Relaxed structures from a DFT study of a Si vacancy near the interface of SiO2 on the polar faces of 4H-SiC

They can include metastable forms and reference structures, such as a clean host or a free molecule. Learned potentials proposed many of the starting structures, and made any amorphous part.

A periodic cell (C182H16O126Si239, charge +2), relaxed in HSE06:
563
Lattice="10.6704 11.089 0 -11.524 11.089 0 -0.8096 0.6209 25.9901" pbc="T T T"
C 4.058 4.632 0.518
C 3.63 15.72 0.514
C 3.166 7.623 0.641
C 2.726 18.71 0.617
C 0.966 5.299 0.737
C -4.95 6.863 0.711
C 6.153 6.863 0.717
C -2.827 9.028 0.72
C 8.271 9.032 0.716
C -3.566 12.132 0.748
C 7.534 12.135 0.747
C -6.592 12.721 0.664
C 4.506 12.721 0.657
C 0.538 16.387 0.733
C 1.884 2.382 0.779
C -1.086 3.051 0.806
C -1.917 6.067 0.817
C 0.18 8.289 0.819
C -5.799 9.816 0.794
C 5.302 9.816 0.795
C -8.784 10.562 0.772
C 2.315 10.559 0.773
C -0.677 11.2 0.783
C 10.422 11.203 0.781
C 1.457 13.468 0.774
C -1.514 14.138 0.805
C -4.495 14.978 0.794
C 6.602 14.979 0.793
C -2.343 17.155 0.817
C -0.25 19.379 0.816
Si 2.749 5.851 1.179
Si -7.899 13.986 1.246
Si 3.198 13.985 1.24
Si 2.32 16.94 1.174
Si -6.233 8.084 1.331
Si 4.873 8.086 1.341
Si -4.069 10.324 1.281
Si 7.031 10.327 1.281
Si -5.791 16.218 1.303
Si 5.305 16.219 1.301
Si 1.463 19.907 1.346
Si 0.604 3.579 1.399
Si -2.363 4.32 1.401
Si -0.23 6.584 1.447
Si -3.25 7.319 1.358
Si 1.892 8.818 1.353
Si -1.119 9.498 1.389
Si -7.068 11.043 1.373
Si 4.031 11.043 1.37
Si 1.029 11.749 1.391
Si -10.067 11.752 1.394
Si -4.931 13.263 1.365
Si 6.167 13.265 1.361
Si 0.177 14.666 1.394
Si -2.79 15.407 1.401
Si -0.656 17.673 1.444
Si -3.673 18.41 1.357
Si -1.546 20.59 1.387
Si -1.895 12.451 1.511
Si 9.204 12.455 1.511
C 2.748 5.844 3.135
C 2.321 16.934 3.129
C -3.226 7.319 3.242
C -6.227 8.073 3.22
C 4.875 8.074 3.227
C 1.903 8.806 3.243
C -4.067 10.313 3.201
C 7.032 10.314 3.202
C 6.165 13.242 3.248
C -7.906 13.989 3.175
C 3.192 13.989 3.17
C -5.799 16.202 3.206
C 5.297 16.202 3.204
C -3.65 18.409 3.243
C 1.475 19.896 3.238
C 0.617 3.61 3.278
C -2.364 4.359 3.275
C -0.224 6.572 3.301
C -1.1 9.521 3.271
C -7.066 11.038 3.253
C 4.032 11.038 3.251
C -10.058 11.759 3.275
C 1.039 11.758 3.271
C -1.925 12.477 3.346
C 9.173 12.479 3.346
C -4.933 13.242 3.251
C 0.19 14.699 3.273
C -2.791 15.447 3.274
C -0.651 17.662 3.299
C -1.527 20.612 3.27
Si 2.339 4.128 3.828
Si 4.444 6.343 3.826
Si -4.511 8.572 3.835
Si 6.589 8.574 3.836
Si -6.217 14.478 3.849
Si 4.88 14.478 3.846
Si 1.913 15.217 3.821
Si 4.017 17.432 3.824
Si 0.208 1.898 3.929
Si -0.655 4.846 3.899
Si -3.664 5.596 3.859
Si 1.494 7.073 3.856
Si -1.52 7.804 3.893
Si -7.494 9.308 3.867
Si 3.603 9.309 3.867
Si 0.616 10.027 3.884
Si -2.375 10.75 3.903
Si 8.723 10.753 3.903
Si -5.356 11.519 3.866
Si 5.742 11.52 3.864
Si -8.342 12.27 3.863
Si 2.755 12.271 3.857
Si -0.219 12.986 3.924
Si -3.229 13.722 3.894
Si 7.869 13.725 3.895
Si -1.081 15.934 3.894
Si -4.089 16.685 3.856
Si 1.069 18.163 3.851
Si -1.945 18.895 3.89
Si 0.189 21.117 3.884
C 2.341 4.13 5.743
C 4.451 6.347 5.733
C -4.511 8.568 5.738
C 6.589 8.569 5.74
C 4.884 14.473 5.75
C 1.915 15.22 5.736
C 4.024 17.436 5.732
C 1.067 18.167 5.749
C 0.198 1.902 5.806
C -0.656 4.853 5.78
C -3.658 5.599 5.753
C 1.492 7.077 5.754
C -1.515 7.809 5.777
C -7.492 9.308 5.764
C 3.606 9.308 5.764
C 0.62 10.033 5.781
C -2.376 10.756 5.785
C 8.723 10.758 5.787
C -5.357 11.509 5.76
C 5.741 11.509 5.76
C -8.342 12.267 5.768
C 2.753 12.268 5.761
C -0.229 12.991 5.8
C -3.23 13.723 5.776
C 7.868 13.725 5.779
C -6.213 14.475 5.753
C -1.083 15.942 5.775
C -4.084 16.688 5.752
C -1.941 18.9 5.776
C 0.192 21.122 5.782
Si 0.638 3.634 6.385
Si -2.372 4.366 6.375
Si 2.761 5.849 6.384
Si -0.217 6.582 6.373
Si -3.235 7.331 6.362
Si -6.215 8.07 6.369
Si 4.882 8.07 6.362
Si 1.906 8.801 6.388
Si -1.088 9.533 6.398
Si -4.085 10.279 6.394
Si 7.015 10.282 6.389
Si -7.062 11.03 6.389
Si 4.032 11.034 6.381
Si -10.044 11.762 6.404
Si 1.052 11.762 6.399
Si -1.947 12.485 6.381
Si 9.149 12.49 6.387
Si -4.941 13.229 6.376
Si 6.157 13.231 6.377
Si -7.913 13.987 6.388
Si 3.184 13.988 6.383
Si 0.214 14.722 6.376
Si -2.797 15.45 6.366
Si -5.797 16.205 6.358
Si 5.3 16.204 6.36
Si 2.335 16.937 6.38
Si -0.64 17.671 6.362
Si -3.66 18.419 6.354
Si 1.48 19.891 6.387
Si -1.515 20.624 6.397
C -5.372 5.118 8.247
C -3.235 7.338 8.241
C -0.635 17.677 8.244
C -3.658 18.423 8.242
C 0.645 3.637 8.268
C -2.366 4.363 8.258
C 2.762 5.852 8.289
C -0.209 6.587 8.253
C -6.212 8.07 8.267
C 4.888 8.071 8.266
C -9.191 8.804 8.282
C 1.909 8.804 8.284
C -1.085 9.54 8.285
C -4.084 10.285 8.289
C 7.014 10.284 8.291
C -7.064 11.028 8.29
C 4.028 11.035 8.279
C -10.046 11.767 8.298
C 1.049 11.768 8.292
C -1.948 12.483 8.256
C 9.146 12.486 8.266
C -4.944 13.222 8.263
C 6.154 13.22 8.267
C -7.91 13.984 8.292
C 3.185 13.985 8.286
C 0.22 14.726 8.259
C -2.791 15.447 8.251
C -5.797 16.211 8.251
C 2.331 16.939 8.284
C -1.516 20.629 8.292
Si -1.933 6.122 8.826
Si -1.477 14.192 8.837
Si -4.533 14.951 8.828
Si 6.565 14.955 8.835
Si -2.349 17.199 8.8
Si -1.057 3.113 8.852
Si 1.056 5.355 8.917
Si -4.933 6.839 8.886
Si -7.907 7.574 8.915
Si 3.191 7.576 8.914
Si 0.198 8.306 8.9
Si -2.801 9.051 8.901
Si -5.788 9.79 8.918
Si 5.298 9.8 8.891
Si -8.765 10.53 8.912
Si 2.326 10.534 8.905
Si -11.762 11.276 8.903
Si -0.666 11.27 8.902
Si -3.65 12.011 8.911
Si 7.445 12.011 8.915
Si -6.642 12.747 8.936
Si 4.452 12.754 8.93
Si -9.614 13.499 8.925
Si 1.483 13.498 8.919
Si -7.491 15.706 8.917
Si 3.606 15.708 8.915
Si 0.628 16.443 8.909
Si -5.359 17.929 8.873
Si -0.226 19.394 8.893
Si -3.229 20.138 8.889
C -1.044 3.096 10.718
C -1.929 6.127 10.677
C -1.462 14.179 10.699
C -4.538 14.949 10.686
C 6.557 14.942 10.688
C -2.345 17.198 10.657
C 1.067 5.354 10.834
C -4.93 6.838 10.785
C -7.906 7.579 10.824
C 3.212 7.588 10.835
C 0.2 8.302 10.793
C -2.8 9.052 10.797
C -5.788 9.792 10.824
C 5.284 9.815 10.788
C -8.772 10.533 10.803
C 2.319 10.54 10.797
C -11.771 11.28 10.799
C -0.67 11.28 10.797
C -3.647 12.021 10.825
C 7.442 12.001 10.848
C -9.613 13.509 10.834
C 1.48 13.511 10.828
C -7.477 15.714 10.832
C 3.608 15.714 10.826
C 0.62 16.444 10.834
C -5.346 17.942 10.803
C -0.236 19.39 10.791
C -3.24 20.125 10.821
C -6.644 12.749 10.868
C 4.447 12.759 10.864
Si -2.364 4.363 11.094
Si -2.781 15.426 11.065
Si -3.615 18.365 11.285
Si -5.327 5.104 11.386
Si -0.251 6.569 11.399
Si -3.213 7.306 11.385
Si 4.914 8.118 11.434
Si -9.198 8.811 11.415
Si 1.898 8.817 11.41
Si -1.083 9.548 11.392
Si -4.077 10.286 11.436
Si 6.97 10.268 11.407
Si -10.053 11.775 11.399
Si 1.036 11.779 11.401
Si -1.937 12.515 11.445
Si -4.921 13.259 11.442
Si 6.17 13.265 11.444
Si -5.75 16.196 11.373
Si -0.68 17.665 11.399
Si -1.506 20.639 11.37
Si -1.516 1.429 11.453
Si 0.608 3.632 11.461
Si 2.782 5.866 11.466
Si -6.194 8.07 11.462
Si -7.074 11.005 11.473
Si 3.999 11.031 11.458
Si -7.919 14.002 11.497
Si 3.168 14.011 11.496
Si 0.178 14.716 11.453
Si 2.337 16.948 11.458
C -2.357 4.342 12.818
C -2.754 15.4 12.793
O -3.444 18.154 13.076
C -1.559 20.638 13.239
C -5.282 5.093 13.265
C -0.27 6.54 13.301
C -3.192 7.276 13.279
C -9.236 8.811 13.293
C 1.889 8.817 13.285
C -1.076 9.564 13.262
C 6.88 10.173 13.33
C -4.078 10.291 13.325
C -10.065 11.775 13.257
C 1.036 11.785 13.259
C -5.665 16.244 13.264
C -0.746 17.644 13.338
C -1.55 1.435 13.443
C 0.57 3.639 13.415
C 2.847 5.921 13.38
C -6.181 8.067 13.404
C 5.062 8.223 13.407
C -7.082 10.991 13.394
C 3.982 11.028 13.389
C -1.941 12.544 13.436
C -4.905 13.289 13.38
C 6.187 13.276 13.379
C 0.138 14.725 13.413
C 2.342 16.97 13.368
C -7.929 14.038 13.462
C 3.145 14.038 13.46
Si -3.858 16.445 13.742
Si -0.902 4.804 13.848
Si -3.46 5.448 13.791
Si -1.496 7.82 13.844
Si -1.312 15.877 13.842
Si -1.999 18.915 13.844
Si -2.75 2.897 13.885
Si -6.544 6.314 13.925
Si 1.434 7.095 13.902
C 6.284 8.937 13.924
Si -10.494 10.058 13.875
Si 0.613 10.065 13.882
Si -2.37 10.772 13.934
Si 8.665 10.756 13.907
Si -8.363 12.247 13.949
Si -3.165 13.951 13.857
Si 0.989 18.186 13.912
Si 0.215 1.879 13.998
Si 2.268 4.228 14.048
Si 4.637 6.399 13.962
Si -4.431 8.534 13.96
Si -7.544 9.227 14.037
Si 3.525 9.296 14.039
Si -5.358 11.525 13.961
Si 5.663 11.577 13.968
Si 2.701 12.28 13.958
Si -0.207 12.97 14
Si -6.165 14.536 13.966
Si 4.909 14.526 13.962
Si 1.815 15.307 14.052
O 6.775 8.487 15.048
C -2.381 4.417 15.137
C -2.797 15.555 15.123
H 1.267 7.182 15.347
H 0.806 18.272 15.359
O -6.303 6.171 15.548
O -1.551 7.945 15.471
O -10.478 10.22 15.519
O 0.685 10.225 15.523
O 8.616 10.353 15.508
O 4.874 6.227 15.574
O -4.099 8.561 15.586
O -7.777 8.938 15.649
O 3.353 8.947 15.636
O -2.358 10.508 15.56
O -5.466 11.538 15.572
O 5.631 11.504 15.573
O -8.579 12.108 15.569
O 2.519 12.139 15.587
O 5.081 14.725 15.588
O -5.976 14.775 15.583
O 0.421 1.662 15.651
O 2.004 4.501 15.658
O -0.004 12.751 15.656
O 1.546 15.589 15.663
Si -3.139 19.844 15.689
Si -2.604 8.997 16.13
H -2.401 4.457 16.221
Si -9.999 11.637 16.208
Si 1.102 11.643 16.227
H -2.845 15.619 16.207
Si -6.305 16.044 16.536
Si 4.758 16.013 16.519
H -0.664 1.788 17.146
Si 2.412 5.145 17.099
O 2.455 6.759 17.067
Si -8.02 8.246 17.117
Si 3.078 8.255 17.108
Si -5.301 11.804 17.144
Si 5.816 11.808 17.145
H -1.132 12.807 17.112
Si 1.968 16.228 17.106
O 2.002 17.844 17.083
O -2.933 19.43 17.185
O -4.066 12.82 17.33
O 7.042 12.838 17.287
O -7.622 15.691 17.387
O 3.449 15.666 17.394
O -4.824 5.283 17.645
O -2.331 8.926 17.691
O -6.636 12.512 17.74
O -5.224 16.389 17.674
O -6.572 8.174 17.809
O 4.535 8.201 17.785
O -5.022 10.364 17.831
O 6.131 10.353 17.802
O -9.836 11.517 17.796
O 1.231 11.496 17.822
O 4.482 12.488 17.761
O -1.088 1.499 17.962
O -9.024 9.109 18.045
O 2.073 9.103 18.036
O -1.508 12.553 17.963
O 1.537 4.585 18.331
O 1.086 15.675 18.339
Si -2.915 13.163 18.412
Si 8.175 13.23 18.378
O -2.375 3.76 18.474
O -2.808 14.78 18.549
Si -5.5 9.04 18.638
Si 5.603 9.057 18.627
O -2.125 6.447 18.697
O -2.554 17.428 18.708
Si -3.145 18.923 18.718
Si -2.688 7.953 18.928
Si 1.483 10.316 18.938
Si -9.566 10.358 18.925
O -4.301 8.031 19.019
O -4.726 19.118 18.976
Si -6.95 13.281 19.137
Si 4.14 13.286 19.142
Si -5.206 5.021 19.241
O 2.583 13.688 19.25
O -8.506 13.682 19.267
Si -5.63 16.108 19.267
O -6.022 14.555 19.365
O 5.081 14.55 19.368
Si -2.386 5.041 19.473
Si -2.822 16.061 19.534
Si 1.911 3.693 19.652
H -6.26 5.903 19.73
O 0.081 10.012 19.66
Si 1.477 14.783 19.656
H -6.679 17.003 19.744
O -0.293 21.229 19.666
O -3.353 12.463 19.798
O 7.705 12.55 19.765
O -2.381 19.779 19.815
O -6.169 9.548 20
O 4.925 9.578 19.974
O -3.86 5.202 20.118
O 2.542 10.628 20.14
O -8.51 10.668 20.123
O 0.555 2.978 20.165
O 0.13 14.062 20.188
O -4.296 16.267 20.166
O -2.023 8.552 20.253
O -6.506 12.25 20.287
O 4.533 12.254 20.307
O -1.306 4.789 20.635
Si -6.977 10.76 20.669
Si 4.08 10.756 20.672
O -1.729 15.872 20.689
Si -1.45 20.768 20.678
Si -0.989 9.65 20.819
O 2.456 4.629 20.881
O 2.031 15.717 20.885
O 9.159 10.887 21.236
Si -0.493 3.541 21.278
O -1.849 10.915 21.332
Si -2.839 12.195 21.301
Si 8.226 12.213 21.255
Si -0.905 14.623 21.314
O -1.514 2.377 21.706
O -1.946 13.479 21.733
O 0.614 17.732 21.747
O 1.059 6.654 21.767
O -0.785 19.986 21.926
O -0.207 8.978 22.064
Si 1.662 5.206 22.181
O -6.554 10.669 22.225
O 4.53 10.654 22.221
O -4.158 12.004 22.236
O 6.915 12.016 22.201
Si 1.241 16.301 22.184
O 0.427 4.165 22.475
O 0.024 15.246 22.502
Si -0.262 18.689 22.713
Si 0.212 7.6 22.768
Si -5.464 11.519 23.087
Si 5.623 11.52 23.07
O -1.116 6.772 23.223
O -1.563 17.845 23.212
O 2.533 5.462 23.519
O 2.108 16.589 23.518
O -6.305 12.647 23.846
O 4.787 12.651 23.832
O 0.697 19.058 23.974
O -2.272 4.459 24.131
O 1.162 7.891 24.05
O -2.698 15.541 24.131
O 3.689 14.786 24.24
O -1.345 2.033 24.339
O -6.022 5.991 24.329
O -7.178 8.175 24.276
O -4.43 8.247 24.304
O 3.938 8.194 24.291
O 2.366 10.11 24.349
O -4.935 10.651 24.327
O 6.168 10.657 24.308
O -11.098 11.251 24.35
O -1.776 13.115 24.343
O -7.376 14.788 24.255
O -6.453 17.089 24.328
O -4.848 19.339 24.306
O -8.711 10.129 24.351
O -2.389 10.371 24.365
O -0.007 11.249 24.355
O -8.899 12.683 24.389
O 2.197 12.668 24.385
O -2.812 21.467 24.36
Si -1.509 5.871 24.497
Si -1.939 16.955 24.495
Si -7.84 16.256 24.622
Si 3.254 16.26 24.619
Si -8.678 8.565 24.748
Si -5.791 7.516 24.832
Si 5.316 7.519 24.839
Si 2.439 8.559 24.78
Si -7.44 13.291 24.768
Si 3.651 13.289 24.76
Si -3.784 9.667 24.857
Si 7.315 9.677 24.852
Si -9.599 11.331 24.92
Si 1.493 11.32 24.92
Si -1.471 11.625 24.911
Si 9.632 11.632 24.907
Si -2.304 3.121 25.073
Si -2.735 14.205 25.074
O -0.103 5.658 25.319
O -0.525 16.764 25.311
O -2.541 6.766 25.376
O -4.085 13.231 25.365
O 7.015 13.233 25.363
O -2.973 17.847 25.375
H 0.993 3.012 25.675
H -0.65 8.864 25.715
H 4.463 10.448 25.693
H -6.64 10.452 25.692
H 0.565 14.097 25.669
H -5.275 15.585 25.69
H 5.824 15.588 25.689
H -1.081 19.954 25.711
